Relaxed structures: amorphous Si62Al25P13 oxide

A learned potential made each cell by melting and quenching, and DFT then relaxed it at 0 K.

A cell of the glass, with its volume free (Al8O64P4Si21), relaxed in r2SCAN+rVV10:
97
Lattice="11.4567 0 0 0 11.4567 0 0 0 11.4567" pbc="T T T"
Al 9.105 11.012 0.128
O 5.578 6.852 0.175
O 2.887 0.833 0.466
O 10.617 7.121 0.462
Si 8.032 1.758 0.71
O 3.521 4.957 0.801
Si 9.175 6.405 0.768
O 10.466 10.41 0.986
O 7.773 0.222 1.087
O 1.456 3.16 1.145
O 4.577 9.459 1.073
O 8.12 7.478 1.26
Al 6.57 6.797 1.647
Al 1.899 1.492 1.744
O 8.302 2.775 1.922
O 6.742 5.08 1.904
O 9.344 5.188 1.859
Al 2.809 4.082 2.077
O 0.653 0.544 2.378
Si 8.066 4.309 2.389
Si 11.144 10.681 2.417
O 3.262 7.627 2.522
Si 4.521 8.683 2.462
O 3.157 2.421 2.746
O 5.819 7.814 2.798
O 0.664 9.447 2.912
O 2.819 5.087 3.453
O 9.928 10.789 3.546
Si 2.764 6.663 3.707
O 4.275 9.709 3.697
O 4.885 0.797 3.962
O 5.271 3.403 3.983
O 7.881 4.175 4.018
O 1.207 7.012 3.953
Si 4.172 2.235 4.062
Si 0.417 8.408 4.135
O 10.241 8.308 4.287
Si 6.454 4.233 4.749
O 5.963 5.837 4.725
Si 9.53 9.735 4.722
Si 4.541 10.861 4.746
O 3.776 7.015 5.046
O 7.965 9.475 5.064
O 3.229 2.289 5.389
O 0.955 8.94 5.577
O 3.173 11.138 5.579
P 5.151 6.732 5.675
O 5.719 10.557 5.814
O 5.945 8.005 5.967
O 10.217 10.231 6.118
Si 6.809 9.434 6.191
O 6.507 3.81 6.283
Si 2.845 1.043 6.383
Si 11.362 9.26 6.781
O 4.961 6.005 7.002
O 1.449 1.081 7.091
O 10.538 7.892 7.173
O 4.049 1.062 7.561
Al 5.683 4.522 7.607
O 7.333 9.579 7.713
O 0.653 9.895 8.017
O 4.376 3.491 8.15
O 8.826 6.078 8.22
Al 0.772 0.113 8.384
P 4.639 2.056 8.548
Si 9.908 7.296 8.509
O 6.121 1.789 8.677
O 10.699 0.659 8.895
O 6.913 4.411 8.96
O 9.08 2.746 9.158
O 6.443 6.781 9.305
O 8.961 8.306 9.345
Si 7.881 9.541 9.296
Si 7.775 5.769 9.407
O 11.151 6.755 9.39
Al 7.395 2.739 9.479
O 1.97 0.231 9.697
Si 10.188 1.808 9.837
O 3.87 1.88 9.911
O 4.196 5.791 9.854
O 4.416 8.225 9.899
O 8.694 10.771 9.913
O 2.157 4.128 10.212
P 5.176 6.964 10.198
O 6.678 9.349 10.331
O 4.297 10.986 10.277
O 0.147 2.443 10.357
P 3.202 0.529 10.477
O 8.507 5.702 10.829
Si 2.93 5.411 10.851
Si 0.183 6.417 10.881
Al 5.083 9.571 10.903
O 1.807 6.608 10.982
O 7.05 2.468 11.129
Si 0.887 3.612 11.089
O 9.511 1.394 11.323
O 11.358 4.855 11.259

A cell of the glass, with its volume free (Al9O68P5Si21), relaxed in r2SCAN+rVV10:
103
Lattice="11.4479 0 0 0 11.4479 0 0 0 11.4479" pbc="T T T"
O 10.874 10.144 0.031
O 5.356 0.282 0.108
Al 9.376 2.664 0.232
Si 6.364 3.67 0.181
O 9.552 0.969 0.297
O 0.233 5.362 0.271
Si 1.85 1.517 0.406
O 7.729 2.983 0.62
Si 10.21 11.186 1.07
O 1.134 2.683 1.196
O 5.077 9.101 1.15
O 2.152 0.207 1.348
O 5.253 3.641 1.413
Al 0.438 4.193 1.509
O 10.108 3.618 1.672
O 9.101 10.294 1.896
O 11.186 0.331 2.231
O 6.129 6.724 2.181
Si 5.646 8.345 2.455
O 8.015 5.017 2.602
Si 1.27 0.038 2.716
O 7.052 9 2.804
Si 4.961 3.367 2.982
Si 9.191 3.846 2.979
O 0.871 4.891 3.006
Si 8.13 10.129 3.13
P 6.764 5.724 3.15
O 8.459 2.479 3.325
O 1.176 9.983 3.36
O 7.406 0.057 3.507
O 5.847 2.109 3.468
O 3.533 3.226 3.612
O 4.58 8.285 3.639
O 5.743 4.73 3.675
O 1.904 0.922 3.864
Si 7.273 1.582 3.907
O 10.097 4.335 4.214
O 7.266 6.557 4.337
Si 0.323 4.421 4.424
O 8.87 9.616 4.49
Al 2.49 2.296 4.714
Si 1.399 9.779 4.951
O 1.02 3.171 5.087
O 9.706 7.209 5.247
O 0.735 8.279 5.233
Si 4.349 8.834 5.186
O 2.988 9.721 5.209
O 7.414 1.761 5.524
O 0.469 5.652 5.493
O 5.726 9.624 5.532
Si 8.173 6.419 5.686
Si 11.331 7.074 5.767
Si 8.967 8.763 5.817
O 0.606 10.771 5.952
O 3.325 1.799 6.24
O 4.097 7.6 6.184
O 8.139 4.987 6.284
O 7.777 7.816 6.423
O 3.418 4.895 6.507
O 9.434 0.755 6.649
P 7.998 1.229 6.854
O 9.767 9.501 6.929
Al 10.671 10.982 6.943
O 5.672 3.881 7.23
Al 5.991 10.149 7.155
O 7.082 0.101 7.305
Al 3.355 6.549 7.271
O 10.998 7.177 7.359
Al 7.383 4.075 7.61
O 4.321 10.159 7.622
P 4.317 4.41 7.661
Si 3.09 1.831 7.8
O 7.978 2.423 7.789
O 1.881 6.978 8.139
O 1.554 1.439 8.174
O 3.55 3.284 8.424
O 6.736 9.201 8.439
O 4.399 5.694 8.506
P 0.441 7.016 8.617
O 11.093 11.001 8.731
O 4.033 0.855 8.918
O 7.698 5.124 8.896
Si 3.689 10.609 8.98
Si 1.029 0.33 9.239
O 11.434 5.68 9.205
O 2.096 10.547 9.177
O 0.157 8.191 9.516
O 8.947 9.158 9.603
P 7.468 8.9 9.711
Al 10.603 9.596 9.901
O 7.178 7.448 10.101
O 4.336 9.81 10.212
Si 7.733 5.903 10.266
O 5.734 2.92 10.352
O 10.123 3.61 10.407
Al 4.685 1.588 10.595
Si 10.607 5.134 10.571
O 0.831 0.985 10.663
O 9.276 6.08 10.758
O 6.916 9.764 10.867
O 3.167 2.042 11.158
O 6.706 5.243 11.321
Si 5.386 10.151 11.393

A cell of the glass, with its volume free (Al8O64P4Si21), relaxed in r2SCAN+rVV10:
97
Lattice="11.0909 0 0 0 11.0909 0 0 0 11.0909" pbc="T T T"
O 4.791 0.265 0.115
O 5.765 3.14 0.11
Al 4.043 3.289 0.321
O 1.473 3.685 0.383
O 3.924 4.994 0.766
P 8.874 5.149 0.794
Al 0.912 5.275 0.781
O 5.91 8.231 0.824
Si 7.089 2.915 0.884
O 10.291 4.679 0.96
Si 9.84 7.655 1.032
Al 9.255 10.483 0.955
O 7.555 10.636 1.341
O 7.845 4.248 1.489
O 8.692 6.535 1.518
Al 4.107 0.348 1.644
O 9.934 9.107 1.648
O 3.678 2.156 1.723
O 0.086 6.918 1.716
Si 3.795 5.757 2.132
O 6.939 1.976 2.218
O 9.461 0.709 2.259
Si 5.286 8.513 2.284
O 2.492 0.183 2.414
O 2.097 5.843 2.378
O 4.171 7.302 2.399
Si 7.732 0.62 2.514
O 4.729 10.006 2.458
O 1.823 8.624 2.677
Al 2.299 2.009 2.853
O 0.553 2.081 2.905
Si 1.2 7.162 2.9
O 4.583 4.848 3.222
Si 10.702 0.916 3.399
Si 1.904 10.084 3.375
O 6.282 8.231 3.57
O 0.404 10.616 3.605
O 7.525 0.272 4.071
O 9.486 4.621 4.346
O 2.764 2.48 4.434
O 6.985 4.273 4.359
O 0.79 6.933 4.427
Si 5.442 4.798 4.58
O 2.784 10.02 4.693
O 9.791 1.038 4.754
O 9.211 9.618 4.79
Si 5.928 7.807 5.09
P 8.725 10.959 5.061
P 8.329 4.308 5.17
O 5.481 6.275 5.197
O 4.756 3.781 5.576
O 9.66 7.206 5.682
Si 3.27 3.157 5.787
O 4.768 8.669 5.764
Si 0.193 7.097 5.932
O 7.297 7.876 6.036
Si 3.793 9.951 5.952
O 4.779 0.13 6.065
O 8.41 3.1 6.084
O 2.309 4.335 6.321
O 7.977 5.476 6.271
O 8.201 0.207 6.438
P 8.418 6.946 6.512
O 0.745 8.431 6.607
O 0.398 5.851 6.927
O 3.491 2.133 7.008
Al 7.906 1.794 7.105
O 2.831 9.831 7.235
Si 4.812 1.239 7.282
O 6.232 1.978 7.365
Si 1.654 5.045 7.613
Si 1.401 9.325 7.811
O 8.71 7.111 7.968
O 0.355 10.497 8.166
O 2.658 6.13 8.289
O 9.074 1.534 8.542
O 4.529 0.479 8.657
O 1.143 4.016 8.743
Al 10.749 0.651 9.082
O 1.739 8.445 9.126
O 6.961 0.336 9.641
Si 2.472 7.068 9.624
O 5.455 9.351 9.569
Al 8.297 6.86 9.659
O 6.601 7.045 9.731
O 0.718 1.725 9.826
Si 5.401 10.928 9.818
Si 8.31 1.081 9.934
O 3.245 2.805 9.946
Si 1.654 3.033 9.977
O 3.937 7.384 10.255
O 9.556 0.061 10.431
O 8.527 5.262 10.405
Si 5.455 7.948 10.362
O 9.54 7.757 10.549
O 1.498 6.376 10.682
O 8.231 2.247 11.018

A cell of the glass, with its volume free (Al9O68P5Si21), relaxed in r2SCAN+rVV10:
103
Lattice="11.4643 0 0 0 11.4643 0 0 0 11.4643" pbc="T T T"
O 4.262 3.408 0.486
P 10.879 6.386 0.456
Si 3.791 9.261 0.464
O 6.612 2.032 0.558
O 9.436 6.958 0.598
O 11.177 1.784 0.767
O 2.365 5.708 0.817
Al 3.921 4.95 1.138
O 2.716 10.327 1.102
Si 8.925 10.988 1.211
O 5.239 6.029 1.312
O 9.129 9.406 1.312
O 7.327 11.253 1.433
O 4.964 0.529 1.741
P 6.348 0.97 1.675
O 7.134 7.765 1.732
Si 8.732 7.909 1.727
O 4.595 8.59 1.769
O 11.455 6.224 1.852
Si 5.608 7.369 2.071
Si 11.069 1.205 2.279
O 9.781 0.216 2.387
O 0.946 0.344 2.506
Al 1.556 5.615 2.481
Si 2.142 10.758 2.525
O 3.314 4.715 2.83
O 6.922 1.675 2.96
O 9.315 7.466 3.16
O 1.569 9.34 3.155
O 10.825 2.302 3.42
O 3.835 2.379 3.442
O 0.947 4.355 3.492
O 9.786 4.758 3.525
O 2.104 6.952 3.551
O 3.188 11.257 3.63
O 5.478 4.228 3.778
O 5.552 7.078 3.773
P 3.992 3.841 3.895
Si 11.021 3.801 4.003
Si 9.383 6.189 4.172
P 2.074 8.315 4.172
Si 3.729 1.044 4.448
Si 6.755 1.293 4.535
Al 6.293 5.568 4.581
O 3.434 8.707 4.739
O 5.279 0.723 4.849
O 7.918 5.993 4.781
O 7.77 11.457 4.784
Al 5.097 8.276 5.071
O 6.492 9.369 5.157
O 3.443 4.023 5.289
O 10.548 6.566 5.252
O 1.01 8.4 5.292
O 7.169 2.501 5.461
O 10.959 3.793 5.629
O 2.823 1.468 5.678
P 7.541 10.278 5.746
O 8.923 9.597 5.936
O 5.861 4.967 6.226
Si 0.125 7.335 6.183
O 5.162 7.404 6.539
Al 2.994 2.876 6.709
Al 6.418 3.312 6.772
O 1.238 6.491 6.943
Si 11.399 3.555 7.149
O 7.099 10.835 7.11
O 1.578 4.027 7.248
O 11.337 1.954 7.328
O 4.911 2.546 7.302
Si 5.165 6.018 7.319
O 10.747 8.192 7.253
Si 9.954 9.562 7.295
O 10.979 10.812 7.332
O 3.663 5.463 7.573
Si 2.077 5.512 7.91
Si 10.694 0.745 8.149
O 7.388 3.667 8.107
O 9.04 0.804 8.189
O 10.699 4.405 8.283
O 2.784 2.155 8.358
O 4.516 11.449 8.364
Si 4.239 1.556 8.478
O 8.927 9.686 8.54
Si 8.022 11.052 8.522
O 6.07 5.943 8.641
Si 7.086 4.776 9.236
O 1.93 5.848 9.442
O 11.243 0.763 9.671
O 7.029 11.208 9.715
Al 9.875 4.371 9.836
O 8.446 5.353 9.795
Al 5.326 11.193 9.887
O 4.982 1.671 10.026
O 9.615 2.728 10.323
O 6.205 4.043 10.389
Si 10.345 1.435 10.872
Al 1.971 6.8 10.901
O 4.808 10.058 11.001
Si 5.483 2.837 11.115
O 0.3 7.362 11.146
O 3.055 8.112 11.095
O 10.798 5.072 11.176
O 9.347 0.19 11.278

A cell of the glass, with its volume free (Al8O64P4Si21), relaxed in r2SCAN+rVV10:
97
Lattice="11.0046 0 0 0 11.0046 0 0 0 11.0046" pbc="T T T"
P 8.434 3.377 0.027
Al 1.173 6.059 0.129
O 10.269 6.682 0.066
O 9.701 2.643 0.444
Si 10.108 8.329 0.615
O 10.605 0.046 1.107
O 7.594 3.875 1.193
Si 4.117 3.109 1.305
O 5.037 4.438 1.279
O 8.776 8.692 1.399
O 3.012 9.068 1.416
O 0.454 8.295 1.488
O 5.157 1.847 1.607
O 7.043 0.156 1.713
O 1.472 5.381 1.673
O 6.724 6.448 1.69
Si 6.462 4.907 1.858
O 2.916 3.198 2.367
Si 1.723 8.859 2.372
P 6.122 1.052 2.531
Al 8.08 9.862 2.479
Si 10.774 0.075 2.729
Si 2.02 4.496 2.877
O 1.117 10.204 3.053
O 0.019 1.609 3.184
Al 6.604 7.316 3.211
O 7.031 2.001 3.317
O 6.602 4.509 3.42
O 2.227 7.736 3.41
O 9.39 10.558 3.367
O 5.285 0.293 3.527
O 9.125 3.522 3.5
O 6.766 9.105 3.454
O 4.937 7.223 3.727
O 0.764 3.999 3.774
O 3.069 5.301 3.81
Si 10.577 2.938 3.96
Si 7.604 3.386 4.028
O 8.108 6.908 3.991
Si 3.419 6.844 4.114
Al 5.506 9.839 4.487
O 3.927 9.617 5.082
Si 8.697 7.247 5.413
O 10.332 2.604 5.516
O 9.816 8.45 5.547
O 7.375 3.345 5.593
O 3.185 7.175 5.69
O 1.402 9.229 5.741
O 9.418 5.914 6.015
Si 2.94 8.747 5.989
O 5.216 1.643 6.117
O 6.292 10.088 6.249
O 7.436 7.724 6.351
Al 5.899 3.21 6.464
Si 0.117 8.649 6.499
O 4.992 4.792 6.625
Si 10.504 2.996 7.043
O 0.525 7.155 7.039
Si 5.783 0.51 7.083
O 0.206 4.447 7.235
Si 10.516 5.908 7.207
Si 7.009 8.918 7.327
O 0.507 1.766 7.523
O 3.222 8.947 7.568
O 10.803 9.683 7.732
O 7.144 0.939 7.757
O 9.232 2.875 7.978
O 8.3 9.503 8.111
O 4.73 0.073 8.209
P 5.177 4.779 8.158
O 2.192 0.221 8.271
O 5.888 3.413 8.291
O 5.952 8.558 8.439
O 2.517 2.696 8.534
Si 3.453 10.176 8.548
P 1.531 1.528 8.616
O 9.714 6.259 8.556
Al 8.259 1.696 8.735
O 5.977 5.885 8.768
O 3.814 4.836 8.9
Si 9.661 9.877 8.856
O 9.46 0.453 9.429
Si 2.758 3.875 9.676
Al 6.094 7.377 9.723
O 0.919 1.502 10.001
Si 9.049 6.223 9.991
O 1.449 4.682 10.06
O 3.348 9.725 10.053
O 7.608 2.429 10.196
O 7.787 7.141 10.17
O 10.127 9.061 10.16
O 8.832 4.629 10.257
O 2.206 7.329 10.603
Al 10.435 1.14 10.843
O 3.491 3.003 10.832
O 4.839 7.714 10.862
Si 3.376 8.372 10.978

A cell of the glass, with its volume free (Al9O68P5Si21), relaxed in r2SCAN+rVV10:
103
Lattice="11.3199 0 0 0 11.3199 0 0 0 11.3199" pbc="T T T"
Si 6.863 4.553 0.045
O 2.046 10.97 0.018
O 10.907 0.377 0.287
Si 4.454 2.872 0.536
O 4.232 1.327 0.592
O 8.916 8.484 0.629
O 5.955 3.339 0.678
O 9.795 3.146 0.756
O 4.068 7.651 1.013
O 8.513 0.652 1.057
Al 3.016 0.336 1.273
O 7.538 5.288 1.279
O 3.414 3.661 1.516
O 6.6 8.453 1.823
O 0.693 3.894 1.919
Si 8.162 8.421 2.044
Si 10.458 3.449 2.186
O 1.929 1.607 2.323
Si 2.112 3.268 2.341
Al 5.174 7.703 2.41
O 3.55 10.634 2.481
Al 9.213 0.534 2.635
Al 8.29 5.55 2.803
O 10.511 1.971 2.929
O 8.705 7.2 2.909
O 8.814 9.706 2.905
O 9.645 4.507 3.023
O 10.82 10.929 3.079
O 5.483 6.121 3.191
Al 0.607 0.945 3.385
O 5.97 10.913 3.633
O 4.582 8.617 3.723
Si 4.474 10.204 3.712
O 8.072 0.94 3.839
O 2.401 3.918 3.826
O 11.217 8.365 3.768
Si 10.188 9.599 3.824
O 1.082 6.013 4.352
O 7.442 5.481 4.513
P 6.783 0.543 4.603
P 5.834 5.586 4.578
O 1.37 0.687 4.862
O 5.168 4.262 4.921
P 1.687 4.717 4.935
Si 0.166 7.289 4.98
O 6.003 1.658 5.113
O 3.769 10.703 5.066
O 9.824 9.979 5.328
O 0.551 3.773 5.368
O 10.1 6.718 5.483
O 7.31 10.856 5.697
Si 2.593 0.196 5.768
O 5.39 6.407 5.797
Al 8.73 5.721 5.91
O 2.671 5.05 6.014
O 1.161 8.022 6.032
O 9.297 4.096 6.085
O 3.282 1.587 6.318
Si 8.673 10.366 6.43
Al 4.397 4.936 6.499
Si 10.748 3.779 6.622
O 2.003 10.462 6.865
Si 2.03 8.868 7.113
O 8.3 8.982 7.13
O 3.566 8.326 7.208
O 7.949 6.371 7.294
O 9.293 0.119 7.412
O 10.931 2.442 7.453
O 11.299 5.065 7.492
P 4.146 1.932 7.58
O 4.391 3.484 7.561
O 5.268 1.088 7.943
Si 7.684 7.781 7.988
O 4.332 5.966 8.142
Si 4.566 7.625 8.248
O 6.088 8.043 8.158
Al 10.39 1.051 8.293
O 2.94 1.77 8.641
O 1.392 8.576 8.558
Si 0.355 4.955 9.044
O 1.788 4.183 9.139
O 0.368 0.285 9.152
O 8.408 7.901 9.449
Si 2.417 2.825 9.71
Al 4.379 5.064 9.689
O 0.461 6.389 9.721
O 10.543 4.096 9.787
O 4.128 8.042 9.815
O 9.418 1.685 9.92
Si 0.803 7.949 9.889
O 8.913 10.455 10.195
O 3.867 3.426 10.349
O 10.827 8.746 10.316
O 7.962 3.871 10.364
O 5.898 5.394 10.401
Si 9.218 8.867 10.44
Si 9.417 3.263 10.532
Si 0.902 0.506 10.64
O 3.22 5.937 10.709
O 1.446 2.103 10.757
P 3.377 7.412 11.028
Si 9.37 0.408 11.068
O 1.961 8.042 11.073
